Relaxed point defects in In2SnS (I-42d)

Each is one defect in a periodic cell, named by the atoms that it adds and removes. Nearby atoms may have rearranged, and its site needn't be the most stable one. Unless it was free, the lattice is the bulk crystal's, which may come from another functional.

One interstitial Ga atom (GaIn24S12Sn12, charge +3), relaxed in r2SCAN+rVV10:
49
Lattice="3.0988 -9.2963 -6.3636 3.0988 9.2963 -6.3636 9.2963 -3.0988 6.3636" pbc="T T T"
Sn 6.315 -3.114 -9.604
In 4.605 -4.74 -8.054
In 7.75 -1.362 -7.922
In 4.686 1.545 -7.891
S 6.227 -6.125 -6.438
Sn 9.273 -3.157 -6.381
Sn 9.317 3.003 -6.394
S 6.101 -0.008 -6.312
Sn 3.097 3.186 -6.271
In 10.974 -1.556 -4.887
In 4.988 -7.722 -4.784
In 7.641 1.484 -4.799
In 7.597 -4.625 -4.742
In 4.629 -1.576 -4.703
In 5.022 4.512 -4.671
In 13.922 -4.136 -4.481
Sn 3.129 -6.304 -3.293
Sn 9.162 -0.245 -3.28
S 12.345 2.926 -3.33
S 6.254 -9.341 -3.211
Sn 9.281 -6.193 -3.201
S 6.129 -3.113 -3.186
Sn 9.295 6.067 -3.22
Sn 2.917 -0.055 -3.053
S 6.242 2.929 -3.09
S 12.277 -2.947 -2.999
In 10.68 1.493 -1.804
In 10.813 -10.801 -1.705
In 4.701 -4.668 -1.655
In 7.788 -7.914 -1.621
In 10.764 -4.559 -1.552
In 1.472 -2.012 -1.582
In 7.767 4.477 -1.575
In 7.662 -1.75 -1.53
In 4.59 1.562 -1.515
S 9.35 -9.36 -0.071
Sn 12.405 -6.193 -0.059
S 3.211 -3.206 -0.015
S 9.29 -3.1 0.024
Sn 6.265 0.032 0.038
Sn 0.155 0.116 -0.046
S 9.498 3.162 0.028
Ga 12.062 3 0.371
In 10.795 -7.831 1.484
In 7.868 -4.703 1.529
In 4.624 -1.583 1.577
In 10.686 -1.538 1.63
In 7.922 1.666 1.555
S 9.243 0.018 3.15

One interstitial Ga atom (GaIn24S12Sn12, charge +1), loosely relaxed in r2SCAN+rVV10:
49
Lattice="3.0988 -9.2963 -6.3636 3.0988 9.2963 -6.3636 9.2963 -3.0988 6.3636" pbc="T T T"
S 9.236 -0.004 -9.553
Sn 6.201 -3.138 -9.513
Sn 6.153 3.145 -9.525
In 4.611 1.396 -8.035
In 4.615 -4.891 -7.9
In 7.735 -1.406 -7.885
Sn 3.114 -3.112 -6.388
Sn 9.28 -3.138 -6.378
S 6.139 0.019 -6.382
S 12.401 -0.05 -6.352
Sn 9.326 3.037 -6.379
S 6.223 -6.234 -6.329
Sn 3.197 9.232 -6.306
In 4.775 4.688 -4.861
In 7.685 -4.707 -4.753
In 13.811 -4.591 -4.797
In 4.786 -1.615 -4.779
In 10.899 -1.533 -4.799
In 7.623 1.535 -4.784
In 4.724 -7.704 -4.735
S 6.139 3.107 -3.279
Sn 9.339 -6.315 -3.212
S 6.228 -3.153 -3.192
S 12.319 -3.126 -3.205
Sn 9.253 -0.023 -3.17
Sn 3.205 -0.071 -3.13
In 7.651 4.678 -1.82
In 10.758 1.758 -1.671
In 7.759 -7.928 -1.606
In 4.69 -4.574 -1.573
In 10.805 -4.605 -1.608
In 1.563 -1.7 -1.612
In 7.718 -1.687 -1.573
In 4.684 1.692 -1.59
In 10.778 -10.958 -1.468
S 9.276 3.383 -0.251
Sn 12.355 0.015 -0.052
S 3.16 -3.078 -0.022
S 9.32 -3.116 -0.027
Sn 6.262 0.072 -0.009
In 7.84 -4.641 1.539
In 4.525 -1.426 1.532
In 10.718 -7.744 1.56
In 8 1.526 1.586
Ga 10.656 1.534 1.598
In 10.777 -1.7 1.664
Sn 6.18 -3.027 3.036
S 9.28 -6.172 3.144
S 9.31 -0.31 3.4

One interstitial Ga atom (GaIn24S12Sn12, charge -1), relaxed in r2SCAN+rVV10:
49
Lattice="3.0988 -9.2963 -6.3636 3.0988 9.2963 -6.3636 9.2963 -3.0988 6.3636" pbc="T T T"
Sn 6.189 -0.08 -12.603
Sn 6.005 -3.287 -9.551
S 9.14 -0.061 -9.526
Sn 6.068 3.085 -9.469
In 7.458 -1.493 -7.929
In 4.378 1.5 -7.917
In 4.748 -5.055 -7.757
Sn 3.151 -3.169 -6.457
Sn 9.087 -3.176 -6.362
S 6.002 0.051 -6.387
S 12.317 -0.051 -6.322
S 6.356 -6.362 -6.227
Ga 10.049 -6 -6.123
In 7.556 1.537 -4.857
In 4.639 4.705 -4.937
In 4.704 -1.638 -4.757
In 10.787 -1.564 -4.823
In 4.68 -7.702 -4.715
In 13.75 -4.644 -4.706
In 7.693 -4.764 -4.404
Sn 9.625 -6.703 -3.419
S 6.088 3.191 -3.399
S 12.245 -3.125 -3.222
Sn 9.132 -0.022 -3.184
Sn 3.248 -0.029 -3.071
S 6.16 -3.028 -3.016
In 7.492 5.072 -2.17
In 7.73 -7.903 -1.704
In 10.736 -4.729 -1.705
In 10.618 1.839 -1.727
In 4.595 -4.548 -1.583
In 1.481 -1.615 -1.632
In 4.923 1.56 -1.495
In 10.68 -10.974 -1.431
In 7.68 -1.583 -1.354
S 9.288 3.748 -0.526
Sn 6.185 -6.247 -0.074
S 9.39 -3.182 -0.021
S 3.078 -3.028 -0.033
Sn 12.079 0.14 -0.023
Sn 6.616 0.324 0.477
In 4.41 -1.208 1.345
In 10.746 -7.754 1.542
In 7.83 -4.662 1.493
In 10.809 -1.689 1.707
In 9.277 1.525 1.742
Sn 6.243 -2.776 2.769
S 9.254 -6.162 3.111
S 9.443 -0.435 3.605

One interstitial Ga atom (GaIn24S12Sn12, atomic moments summing to 0.6 μB), relaxed in r2SCAN+rVV10:
49
Lattice="3.0988 -9.2963 -6.3636 3.0988 9.2963 -6.3636 9.2963 -3.0988 6.3636" pbc="T T T"
Sn 6.275 -0.106 -12.595
S 9.271 0.008 -9.554
Sn 6.166 -3.158 -9.518
Sn 6.155 3.131 -9.512
In 4.595 1.407 -7.997
In 4.621 -4.917 -7.885
In 7.697 -1.392 -7.931
Sn 3.122 -3.118 -6.397
Sn 9.249 -3.12 -6.412
S 6.143 0.024 -6.36
Sn 9.31 3.032 -6.368
S 6.229 -6.252 -6.316
S 12.409 -0.047 -6.345
In 4.777 4.695 -4.873
In 13.755 -4.634 -4.754
In 4.784 -1.613 -4.776
In 10.879 -1.536 -4.819
In 7.621 1.533 -4.754
In 4.733 -7.712 -4.722
In 7.702 -4.706 -4.75
Sn 9.357 -6.339 -3.252
S 6.144 3.105 -3.265
S 6.235 -3.15 -3.193
S 12.304 -3.097 -3.205
Sn 3.172 -0.06 -3.164
Sn 9.264 -0.023 -3.167
In 7.655 4.699 -1.832
In 10.765 1.77 -1.678
In 7.779 -7.9 -1.598
In 4.695 -4.566 -1.577
In 10.816 -4.625 -1.643
In 1.567 -1.67 -1.586
In 7.719 -1.677 -1.562
In 4.669 1.68 -1.616
In 10.798 -10.989 -1.426
S 9.292 3.413 -0.308
S 9.3 -3.163 -0.061
S 3.189 -3.053 -0.029
Sn 12.324 0.022 -0.046
Sn 6.267 0.106 -0.021
In 7.824 -4.645 1.548
In 4.552 -1.391 1.512
In 10.735 -7.738 1.573
In 10.732 -1.702 1.622
In 8.062 1.512 1.568
Ga 10.666 1.51 1.602
Sn 6.186 -2.996 3.035
S 9.292 -6.155 3.143
S 9.328 -0.352 3.456

One interstitial Ga atom (GaIn64S32Sn32, charge +2, atomic moments summing to 0.6 μB), relaxed in r2SCAN+rVV10:
129
Lattice="12.3951 12.3951 0 -12.3951 12.3951 0 0 12.3951 12.7272" pbc="T T T"
Sn 0.07 0.154 0.023
Sn 0.027 6.215 0.013
Sn 6.241 6.272 0.006
S -3.094 9.281 0.018
S 3.117 9.297 0.014
Sn 0 12.392 0.018
Sn 6.23 12.386 0.017
S -9.253 15.535 0.016
S -3.099 15.492 0.022
S 9.289 15.492 0.01
Sn 6.225 18.581 0.029
S -2.956 21.729 0.029
S 3.138 21.621 0.085
Ga -0.327 21.632 0.331
In -1.648 4.661 1.574
In -4.529 7.744 1.615
In 1.674 7.761 1.601
In -7.791 10.815 1.597
In -1.658 10.835 1.601
In 4.552 10.846 1.601
In -4.548 13.937 1.61
In 1.668 13.938 1.582
In 7.799 14.014 1.603
In -1.682 17.037 1.623
In 4.564 16.997 1.584
In -7.8 17.104 1.605
In -4.473 20.211 1.584
In -10.618 14.026 1.656
In 1.792 19.953 1.679
In -1.641 23.706 1.901
Sn 0.04 21.689 3.142
Sn -0.001 9.293 3.185
S -9.229 12.409 3.172
S -3.096 12.39 3.183
S 3.106 12.391 3.174
Sn -6.184 15.516 3.188
Sn 0.028 15.504 3.175
Sn 12.356 15.477 3.18
S -9.282 18.598 3.187
S -3.101 18.6 3.183
S 9.304 18.566 3.183
Sn -6.177 21.707 3.191
Sn 6.22 21.68 3.219
Sn 6.165 15.507 3.257
S 3.161 18.498 3.286
S 9.159 12.527 3.4
In -1.551 13.847 4.743
In -10.819 17.122 4.732
In -1.594 20.068 4.746
In 1.625 23.39 4.73
In -1.536 7.613 4.757
In -4.635 10.962 4.782
In 1.553 10.953 4.761
In 4.614 13.819 4.811
In -7.699 13.868 4.814
In -4.642 17.142 4.81
In 7.758 17.167 4.796
In -7.715 20.031 4.767
In 4.682 20.033 4.823
In 1.523 17.111 4.859
In -4.736 23.318 4.92
In -1.529 26.298 4.907
Sn -3.082 9.28 6.329
Sn 3.135 9.316 6.335
S 0.003 12.394 6.339
S -0.021 18.626 6.342
S 0.041 24.767 6.348
S 0.016 30.952 6.346
Sn -9.285 15.508 6.373
Sn -3.068 15.49 6.372
Sn 3.084 15.453 6.435
S -6.181 18.593 6.375
S 6.199 18.582 6.401
Sn -3.06 21.716 6.425
Sn 3.08 21.682 6.367
S 6.214 24.784 6.377
Sn -3.128 27.929 6.443
S -6.27 24.789 6.468
In -1.425 10.827 7.897
In -10.937 20.134 7.878
In 4.733 23.258 7.945
In -4.737 13.944 7.958
In 1.388 13.913 8
In -7.624 17.044 7.964
In 4.738 17.037 7.985
In -1.449 17.064 7.962
In -4.739 20.129 7.967
In 1.413 20.153 7.97
In 7.633 20.186 7.951
In -1.403 23.271 7.997
In -4.78 26.331 8.001
In 1.482 26.333 7.971
In -1.364 29.417 7.956
In -7.708 23.214 8.059
Sn -3.072 12.367 9.505
S -6.185 15.481 9.542
Sn 9.186 18.441 9.452
Sn 3.087 18.616 9.549
Sn -9.26 18.655 9.508
S 12.362 21.618 9.465
S 6.197 21.713 9.535
S -0.016 15.502 9.572
Sn -3.094 18.602 9.573
S -6.171 21.691 9.566
S 0.004 21.694 9.573
Sn -9.42 24.747 9.646
Sn -3.081 24.815 9.569
Sn 3.104 24.784 9.578
S -6.25 27.851 9.588
S 0.039 27.894 9.569
In -1.656 32.525 10.962
In -1.603 14.066 11.115
In -4.651 16.936 11.133
In 1.552 16.949 11.143
In 4.652 20.268 11.126
In -4.609 23.128 11.145
In 7.787 23.143 11.134
In 4.682 26.431 11.139
In 1.629 29.361 11.092
In -7.697 20.235 11.153
In -1.542 20.25 11.16
In -10.906 22.977 11.217
In 1.555 23.134 11.165
In -7.785 26.4 11.175
In -1.53 26.464 11.162
In -4.706 29.282 11.185
Sn -6.167 24.78 12.723
S 3.11 27.885 12.714
Sn -0.005 30.951 12.722
